Relaxed structures from a DFT study of the etch step HCl(g) → Cl (on 1 Hf) + H (on 1 O) (HCl splitting its H-Cl bond, starting over Hf and O) on hydroxylated monoclinic HfO2(001), with 7.6 bridging OH per nm²

They can include metastable forms and reference structures, such as a clean host or a free molecule. Learned potentials proposed many of the starting structures, and made any amorphous part.

A slab (ClH17Hf32O72), relaxed in r2SCAN+rVV10 with the first 36 atoms held:
122
Lattice="10.179 0 0 0 10.3684 0 0 0 27.5" pbc="T T F"
H 3.292 1.962 6
H 8.381 1.962 6.001
H 3.289 7.146 6
H 8.379 7.145 6
O 3.831 1.323 6.473
O 8.92 1.323 6.473
O 3.829 6.508 6.472
O 8.919 6.507 6.472
H 0.565 0.193 6.641
H 5.654 0.192 6.641
H 0.564 5.377 6.64
H 5.653 5.374 6.643
O 4.339 3.886 6.775
O 9.429 3.885 6.775
O 4.34 9.069 6.774
O 9.429 9.069 6.774
O 1.188 0.791 7.1
O 6.277 0.791 7.099
O 1.187 5.975 7.099
O 6.276 5.973 7.1
Hf 2.993 4.966 7.691
Hf 8.083 4.966 7.691
Hf 2.994 10.15 7.691
Hf 8.083 10.15 7.691
Hf 5.069 2.405 7.925
Hf 10.159 2.406 7.924
Hf 5.069 7.59 7.924
Hf 10.158 7.59 7.924
O 1.733 3.438 8.218
O 6.823 3.437 8.218
O 1.733 8.621 8.218
O 6.823 8.621 8.218
O 3.591 1.225 9.029
O 8.681 1.225 9.029
O 3.591 6.409 9.028
O 8.681 6.409 9.028
O 4.034 3.886 9.312
O 9.123 3.888 9.315
O 4.033 9.071 9.312
O 9.123 9.071 9.312
O 0.818 1.638 9.831
O 5.905 1.642 9.834
O 0.817 6.823 9.831
O 5.906 6.826 9.833
Hf 2.462 2.77 10.202
Hf 7.551 2.771 10.204
Hf 2.462 7.954 10.202
Hf 7.552 7.955 10.203
Hf 4.699 0.218 10.655
Hf 9.788 0.218 10.656
Hf 4.702 5.4 10.655
Hf 9.787 5.405 10.656
O 6.387 9.442 10.947
O 1.292 4.253 10.952
O 6.387 4.254 10.953
O 1.29 9.433 10.955
O 3.13 1.327 11.595
O 8.219 1.327 11.599
O 3.132 6.509 11.596
O 8.219 6.511 11.597
O 3.622 3.838 11.876
O 8.711 3.84 11.884
O 3.619 9.024 11.876
O 8.713 9.024 11.879
O 0.366 0.914 12.527
O 5.452 0.908 12.533
O 0.368 6.102 12.53
O 5.457 6.089 12.528
Hf 2.05 4.946 12.818
Hf 7.15 4.951 12.826
Hf 2.054 10.134 12.82
Hf 7.144 10.133 12.821
Hf 4.292 2.402 13.273
Hf 9.371 2.396 13.278
Hf 4.288 7.58 13.267
Hf 9.383 7.591 13.28
O 0.849 3.513 13.635
O 5.947 3.518 13.638
O 5.945 8.694 13.619
O 0.85 8.72 13.659
O 2.717 1.282 14.165
O 7.792 1.287 14.176
O 2.703 6.47 14.167
O 7.815 6.471 14.171
O 3.165 3.945 14.43
O 3.174 9.129 14.439
O 8.255 9.138 14.436
O 8.264 3.955 14.455
O 4.998 6.927 15.246
O 10.092 1.73 15.263
O 4.995 1.762 15.28
O 10.097 6.945 15.278
Hf 1.672 2.754 15.537
Hf 1.702 7.912 15.545
Hf 6.763 7.934 15.532
Hf 6.767 2.769 15.556
Hf 3.748 0.208 15.787
Hf 8.817 0.213 15.802
Hf 3.763 5.378 15.784
Hf 8.838 5.408 15.816
O 0.483 4.382 16.346
O 5.557 9.571 16.332
O 5.576 4.399 16.357
O 0.473 9.603 16.44
O 2.357 1.253 16.702
O 7.485 1.3 16.726
O 7.435 6.449 16.704
O 2.432 6.458 16.71
H 1.133 10.284 16.725
H 1.095 4.965 16.837
H 6.202 5.03 16.776
H 6.182 10.159 16.8
O 2.926 3.814 16.976
O 8.016 3.847 17.007
O 2.919 9.017 16.987
O 7.99 9.012 16.958
H 3.434 3.195 17.504
H 8.543 3.205 17.487
H 3.438 8.388 17.493
H 8.379 8.451 17.64
H 0.303 8.724 17.844
Cl 0.071 7.831 18.815

A slab (ClH17Hf32O72), relaxed in r2SCAN+rVV10 with the first 36 atoms held:
122
Lattice="10.179 0 0 0 10.3684 0 0 0 27.5" pbc="T T F"
H 3.292 1.962 6
H 8.381 1.962 6.001
H 3.289 7.146 6
H 8.379 7.145 6
O 3.831 1.323 6.473
O 8.92 1.323 6.473
O 3.829 6.508 6.472
O 8.919 6.507 6.472
H 0.565 0.193 6.641
H 5.654 0.192 6.641
H 0.564 5.377 6.64
H 5.653 5.374 6.643
O 4.339 3.886 6.775
O 9.429 3.885 6.775
O 4.34 9.069 6.774
O 9.429 9.069 6.774
O 1.188 0.791 7.1
O 6.277 0.791 7.099
O 1.187 5.975 7.099
O 6.276 5.973 7.1
Hf 2.993 4.966 7.691
Hf 8.083 4.966 7.691
Hf 2.994 10.15 7.691
Hf 8.083 10.15 7.691
Hf 5.069 2.405 7.925
Hf 10.159 2.406 7.924
Hf 5.069 7.59 7.924
Hf 10.158 7.59 7.924
O 1.733 3.438 8.218
O 6.823 3.437 8.218
O 1.733 8.621 8.218
O 6.823 8.621 8.218
O 3.591 1.225 9.029
O 8.681 1.225 9.029
O 3.591 6.409 9.028
O 8.681 6.409 9.028
O 4.037 3.885 9.312
O 9.12 3.885 9.316
O 4.034 9.072 9.31
O 9.121 9.07 9.321
O 0.818 1.638 9.831
O 5.902 1.647 9.832
O 0.818 6.823 9.822
O 5.907 6.829 9.837
Hf 2.465 2.768 10.202
Hf 7.547 2.775 10.206
Hf 2.458 7.958 10.195
Hf 7.551 7.958 10.21
Hf 9.788 5.406 10.649
Hf 4.7 0.219 10.652
Hf 9.785 0.224 10.661
Hf 4.713 5.394 10.657
O 1.297 4.253 10.94
O 6.396 9.455 10.941
O 6.395 4.255 10.965
O 1.285 9.436 10.951
O 3.138 1.331 11.597
O 8.216 1.339 11.602
O 3.136 6.513 11.589
O 8.221 6.514 11.602
O 3.631 3.836 11.877
O 8.717 3.858 11.895
O 3.609 9.032 11.867
O 8.707 9.036 11.911
O 0.365 0.926 12.527
O 5.466 0.905 12.525
O 0.38 6.102 12.502
O 5.45 6.073 12.538
Hf 2.051 4.933 12.811
Hf 2.044 10.131 12.824
Hf 7.148 10.134 12.826
Hf 7.163 4.958 12.86
Hf 4.245 7.566 13.233
Hf 4.305 2.394 13.272
Hf 9.377 2.428 13.271
Hf 9.391 7.56 13.282
O 0.872 3.502 13.62
O 5.983 3.489 13.645
O 0.838 8.726 13.646
O 5.935 8.681 13.572
O 2.744 1.259 14.167
O 7.826 1.284 14.177
O 2.68 6.441 14.156
O 7.8 6.487 14.183
O 3.183 3.916 14.43
O 3.168 9.103 14.444
O 8.29 3.98 14.509
O 8.239 9.121 14.535
O 10.115 1.731 15.237
O 4.958 6.931 15.181
O 10.104 6.91 15.196
O 5.043 1.719 15.275
Hf 1.705 2.749 15.533
Hf 6.672 7.899 15.459
Hf 6.797 2.765 15.553
Hf 1.68 7.914 15.566
Hf 3.76 0.194 15.792
Hf 8.903 0.238 15.758
Hf 3.745 5.372 15.776
Hf 8.845 5.475 15.973
O 0.486 4.304 16.307
O 5.56 4.384 16.307
O 0.488 9.563 16.343
O 5.639 9.578 16.356
H 6.257 10.323 16.574
O 7.498 1.187 16.728
O 2.423 1.286 16.709
H 6.175 5.045 16.708
O 2.51 6.522 16.72
O 7.249 6.459 16.66
H 1.107 10.117 16.857
O 2.912 3.842 16.996
O 7.969 3.81 17.032
H 0.986 4.777 16.993
O 2.938 9.05 17.01
O 8.172 8.944 17.248
H 3.435 3.207 17.491
H 3.396 8.374 17.517
H 8.748 8.178 17.588
H 8.445 3.268 17.663
H 7.62 9.23 17.987
Cl 9.749 6.56 18.182

A slab (ClH17Hf32O72), relaxed in r2SCAN+rVV10 with the first 36 atoms held:
122
Lattice="10.179 0 0 0 10.3684 0 0 0 27.5" pbc="T T F"
H 3.292 1.962 6
H 8.381 1.962 6.001
H 3.289 7.146 6
H 8.379 7.145 6
O 3.831 1.323 6.473
O 8.92 1.323 6.473
O 3.829 6.508 6.472
O 8.919 6.507 6.472
H 0.565 0.193 6.641
H 5.654 0.192 6.641
H 0.564 5.377 6.64
H 5.653 5.374 6.643
O 4.339 3.886 6.775
O 9.429 3.885 6.775
O 4.34 9.069 6.774
O 9.429 9.069 6.774
O 1.188 0.791 7.1
O 6.277 0.791 7.099
O 1.187 5.975 7.099
O 6.276 5.973 7.1
Hf 2.993 4.966 7.691
Hf 8.083 4.966 7.691
Hf 2.994 10.15 7.691
Hf 8.083 10.15 7.691
Hf 5.069 2.405 7.925
Hf 10.159 2.406 7.924
Hf 5.069 7.59 7.924
Hf 10.158 7.59 7.924
O 1.733 3.438 8.218
O 6.823 3.437 8.218
O 1.733 8.621 8.218
O 6.823 8.621 8.218
O 3.591 1.225 9.029
O 8.681 1.225 9.029
O 3.591 6.409 9.028
O 8.681 6.409 9.028
O 4.034 3.886 9.308
O 9.123 3.885 9.307
O 4.039 9.072 9.31
O 9.119 9.073 9.318
O 0.81 1.646 9.839
O 5.909 1.64 9.834
O 0.816 6.83 9.831
O 5.904 6.829 9.83
Hf 2.463 2.769 10.197
Hf 7.556 2.771 10.204
Hf 2.465 7.958 10.199
Hf 7.546 7.962 10.206
Hf 4.694 5.403 10.649
Hf 9.792 5.4 10.648
Hf 4.713 0.213 10.66
Hf 9.785 0.218 10.662
O 1.299 4.259 10.935
O 6.384 4.256 10.938
O 1.3 9.453 10.93
O 6.396 9.445 10.968
O 3.136 1.325 11.597
O 8.209 1.329 11.631
O 3.13 6.513 11.591
O 8.217 6.514 11.593
O 3.615 3.839 11.87
O 8.711 3.835 11.863
O 3.63 9.023 11.867
O 8.71 9.031 11.895
O 0.357 0.896 12.536
O 5.461 0.905 12.541
O 0.354 6.079 12.521
O 5.46 6.097 12.511
Hf 2.045 4.941 12.812
Hf 7.155 4.969 12.789
Hf 2.051 10.118 12.812
Hf 7.163 10.142 12.864
Hf 4.254 2.38 13.256
Hf 9.375 2.391 13.288
Hf 4.302 7.584 13.263
Hf 9.379 7.584 13.274
O 0.844 3.514 13.621
O 5.917 3.536 13.613
O 0.887 8.645 13.575
O 5.984 8.68 13.627
O 2.685 1.264 14.162
O 2.73 6.445 14.152
O 7.799 6.478 14.168
O 7.781 1.292 14.28
O 3.157 3.925 14.441
O 8.237 3.975 14.396
O 3.183 9.11 14.415
O 8.313 9.158 14.496
O 4.987 1.745 15.218
O 10.08 1.768 15.234
O 5.013 6.921 15.243
O 10.104 6.897 15.238
Hf 6.695 2.83 15.456
Hf 1.699 7.901 15.498
Hf 6.784 7.92 15.538
Hf 1.677 2.757 15.568
Hf 3.725 0.199 15.776
Hf 3.752 5.387 15.78
Hf 8.84 5.38 15.782
Hf 8.908 0.234 15.912
O 0.538 9.555 16.161
O 5.592 4.423 16.333
O 5.512 9.516 16.318
O 0.478 4.389 16.354
O 2.468 1.338 16.719
H 6.229 5.082 16.709
O 7.439 6.391 16.706
O 2.415 6.465 16.705
H 6.13 10.168 16.712
O 7.16 1.217 16.773
H 1.099 4.986 16.817
O 8.054 3.71 16.904
H 1.022 10.009 16.874
O 2.931 3.867 17.001
O 2.872 9.023 16.977
O 8.007 8.982 16.957
H 8.688 3.151 17.378
H 3.408 3.204 17.506
H 3.399 8.398 17.48
H 7.429 1.399 17.686
H 8.122 8.718 17.871
Cl 9.606 1.066 18.25

A slab (ClH17Hf32O72), relaxed in r2SCAN+rVV10 with the first 36 atoms held:
122
Lattice="10.179 0 0 0 10.3684 0 0 0 27.5" pbc="T T F"
H 3.292 1.962 6
H 8.381 1.962 6.001
H 3.289 7.146 6
H 8.379 7.145 6
O 3.831 1.323 6.473
O 8.92 1.323 6.473
O 3.829 6.508 6.472
O 8.919 6.507 6.472
H 0.565 0.193 6.641
H 5.654 0.192 6.641
H 0.564 5.377 6.64
H 5.653 5.374 6.643
O 4.339 3.886 6.775
O 9.429 3.885 6.775
O 4.34 9.069 6.774
O 9.429 9.069 6.774
O 1.188 0.791 7.1
O 6.277 0.791 7.099
O 1.187 5.975 7.099
O 6.276 5.973 7.1
Hf 2.993 4.966 7.691
Hf 8.083 4.966 7.691
Hf 2.994 10.15 7.691
Hf 8.083 10.15 7.691
Hf 5.069 2.405 7.925
Hf 10.159 2.406 7.924
Hf 5.069 7.59 7.924
Hf 10.158 7.59 7.924
O 1.733 3.438 8.218
O 6.823 3.437 8.218
O 1.733 8.621 8.218
O 6.823 8.621 8.218
O 3.591 1.225 9.029
O 8.681 1.225 9.029
O 3.591 6.409 9.028
O 8.681 6.409 9.028
O 4.034 3.885 9.307
O 9.123 3.885 9.307
O 4.037 9.073 9.315
O 9.121 9.071 9.317
O 0.816 1.64 9.831
O 5.903 1.643 9.841
O 0.818 6.827 9.825
O 5.904 6.83 9.834
Hf 2.465 2.767 10.199
Hf 7.553 2.772 10.201
Hf 2.462 7.958 10.199
Hf 7.547 7.962 10.21
Hf 4.701 5.397 10.645
Hf 9.784 5.406 10.648
Hf 4.71 0.213 10.669
Hf 9.788 0.219 10.655
O 1.291 4.253 10.937
O 6.386 4.256 10.942
O 1.3 9.449 10.943
O 6.395 9.448 10.962
O 3.129 1.325 11.617
O 8.218 1.328 11.605
O 3.135 6.51 11.583
O 8.213 6.514 11.599
O 3.616 3.834 11.864
O 8.708 3.841 11.867
O 3.623 9.024 11.878
O 8.716 9.032 11.896
O 0.371 0.915 12.522
O 0.367 6.103 12.503
O 5.453 6.081 12.522
O 5.448 0.89 12.56
Hf 7.142 4.945 12.815
Hf 2.057 4.966 12.788
Hf 2.046 10.129 12.82
Hf 7.171 10.141 12.861
Hf 4.263 2.385 13.277
Hf 9.359 2.39 13.266
Hf 4.318 7.584 13.259
Hf 9.372 7.581 13.281
O 0.834 3.55 13.634
O 5.917 3.504 13.617
O 0.888 8.659 13.595
O 5.987 8.679 13.621
O 2.739 6.459 14.142
O 2.664 1.269 14.229
O 7.806 1.306 14.19
O 7.795 6.474 14.171
O 3.148 3.952 14.41
O 8.236 3.958 14.416
O 3.203 9.116 14.433
O 8.301 9.157 14.503
O 10.096 1.772 15.216
O 10.116 6.853 15.213
O 4.921 1.759 15.271
O 5.013 6.945 15.251
Hf 6.724 2.748 15.531
Hf 1.624 2.834 15.485
Hf 1.682 7.888 15.494
Hf 6.802 7.932 15.546
Hf 3.757 0.145 15.78
Hf 3.773 5.396 15.763
Hf 8.817 5.368 15.794
Hf 8.847 0.277 15.937
O 0.496 9.458 16.18
O 0.486 4.41 16.348
O 5.567 4.397 16.345
O 5.539 9.583 16.299
H 6.185 10.303 16.577
O 7.237 1.196 16.662
H 6.209 5.044 16.727
O 7.418 6.392 16.702
O 2.43 6.465 16.704
O 2.418 1.324 16.822
H 1.111 5.022 16.79
O 8.051 3.734 16.934
O 2.922 3.833 16.939
O 2.875 9.047 17.021
O 8.024 8.965 16.967
H 0.77 9.678 17.082
H 3.465 3.218 17.436
H 1.79 1.064 17.524
H 8.553 3.132 17.5
H 3.392 8.402 17.512
H 7.903 8.916 17.917
Cl 9.864 1.034 18.235

A slab (ClH17Hf32O72), relaxed in r2SCAN+rVV10 with the first 36 atoms held:
122
Lattice="10.179 0 0 0 10.3684 0 0 0 27.5" pbc="T T F"
H 3.292 1.962 6
H 8.381 1.962 6.001
H 3.289 7.146 6
H 8.379 7.145 6
O 3.831 1.323 6.473
O 8.92 1.323 6.473
O 3.829 6.508 6.472
O 8.919 6.507 6.472
H 0.565 0.193 6.641
H 5.654 0.192 6.641
H 0.564 5.377 6.64
H 5.653 5.374 6.643
O 4.339 3.886 6.775
O 9.429 3.885 6.775
O 4.34 9.069 6.774
O 9.429 9.069 6.774
O 1.188 0.791 7.1
O 6.277 0.791 7.099
O 1.187 5.975 7.099
O 6.276 5.973 7.1
Hf 2.993 4.966 7.691
Hf 8.083 4.966 7.691
Hf 2.994 10.15 7.691
Hf 8.083 10.15 7.691
Hf 5.069 2.405 7.925
Hf 10.159 2.406 7.924
Hf 5.069 7.59 7.924
Hf 10.158 7.59 7.924
O 1.733 3.438 8.218
O 6.823 3.437 8.218
O 1.733 8.621 8.218
O 6.823 8.621 8.218
O 3.591 1.225 9.029
O 8.681 1.225 9.029
O 3.591 6.409 9.028
O 8.681 6.409 9.028
O 4.033 3.885 9.307
O 9.123 3.885 9.307
O 4.036 9.073 9.315
O 9.121 9.07 9.317
O 0.818 1.637 9.828
O 5.903 1.644 9.842
O 0.82 6.823 9.823
O 5.904 6.831 9.834
Hf 2.463 2.767 10.199
Hf 7.554 2.772 10.201
Hf 2.462 7.956 10.199
Hf 7.546 7.963 10.21
Hf 4.701 5.398 10.645
Hf 9.783 5.407 10.649
Hf 4.711 0.213 10.669
Hf 9.788 0.218 10.654
O 1.287 4.25 10.942
O 6.386 4.256 10.94
O 1.296 9.442 10.948
O 6.396 9.448 10.963
O 3.129 1.326 11.615
O 8.218 1.327 11.606
O 3.134 6.509 11.584
O 8.213 6.515 11.599
O 3.614 3.836 11.864
O 8.708 3.84 11.866
O 3.622 9.023 11.88
O 8.717 9.034 11.898
O 0.377 0.922 12.513
O 0.37 6.112 12.5
O 5.453 6.082 12.521
O 5.447 0.891 12.561
Hf 7.144 4.945 12.813
Hf 2.054 4.967 12.79
Hf 2.046 10.13 12.818
Hf 7.171 10.142 12.864
Hf 4.264 2.39 13.274
Hf 9.356 2.382 13.268
Hf 4.319 7.584 13.26
Hf 9.372 7.585 13.283
O 5.915 3.512 13.616
O 0.826 3.553 13.642
O 0.877 8.68 13.617
O 5.986 8.677 13.618
O 2.74 6.461 14.145
O 2.668 1.27 14.223
O 7.802 1.307 14.193
O 7.796 6.471 14.171
O 3.144 3.954 14.409
O 8.237 3.952 14.412
O 3.2 9.118 14.436
O 8.296 9.161 14.506
O 10.107 1.738 15.209
O 10.128 6.845 15.203
O 4.919 1.773 15.269
O 5.019 6.941 15.257
Hf 6.727 2.749 15.526
Hf 1.621 2.829 15.484
Hf 1.684 7.892 15.503
Hf 6.803 7.943 15.548
Hf 3.763 0.155 15.772
Hf 3.773 5.397 15.764
Hf 8.829 5.365 15.783
Hf 8.839 0.271 15.973
O 0.488 4.405 16.35
O 5.574 4.405 16.349
O 0.435 9.384 16.273
O 5.542 9.592 16.27
H 6.175 10.286 16.62
O 7.239 1.209 16.665
O 7.495 6.441 16.718
O 2.434 6.468 16.707
O 2.413 1.317 16.811
H 1.113 5.009 16.8
H 6.208 5.019 16.776
O 8.047 3.747 16.932
O 2.925 3.829 16.934
O 7.932 9.01 17.038
O 2.875 9.059 17.017
H 0.772 9.659 17.137
H 1.783 1.073 17.52
H 8.541 3.149 17.51
H 3.457 3.222 17.451
H 3.392 8.42 17.516
H 8.396 8.421 17.635
Cl 9.892 1.096 18.227
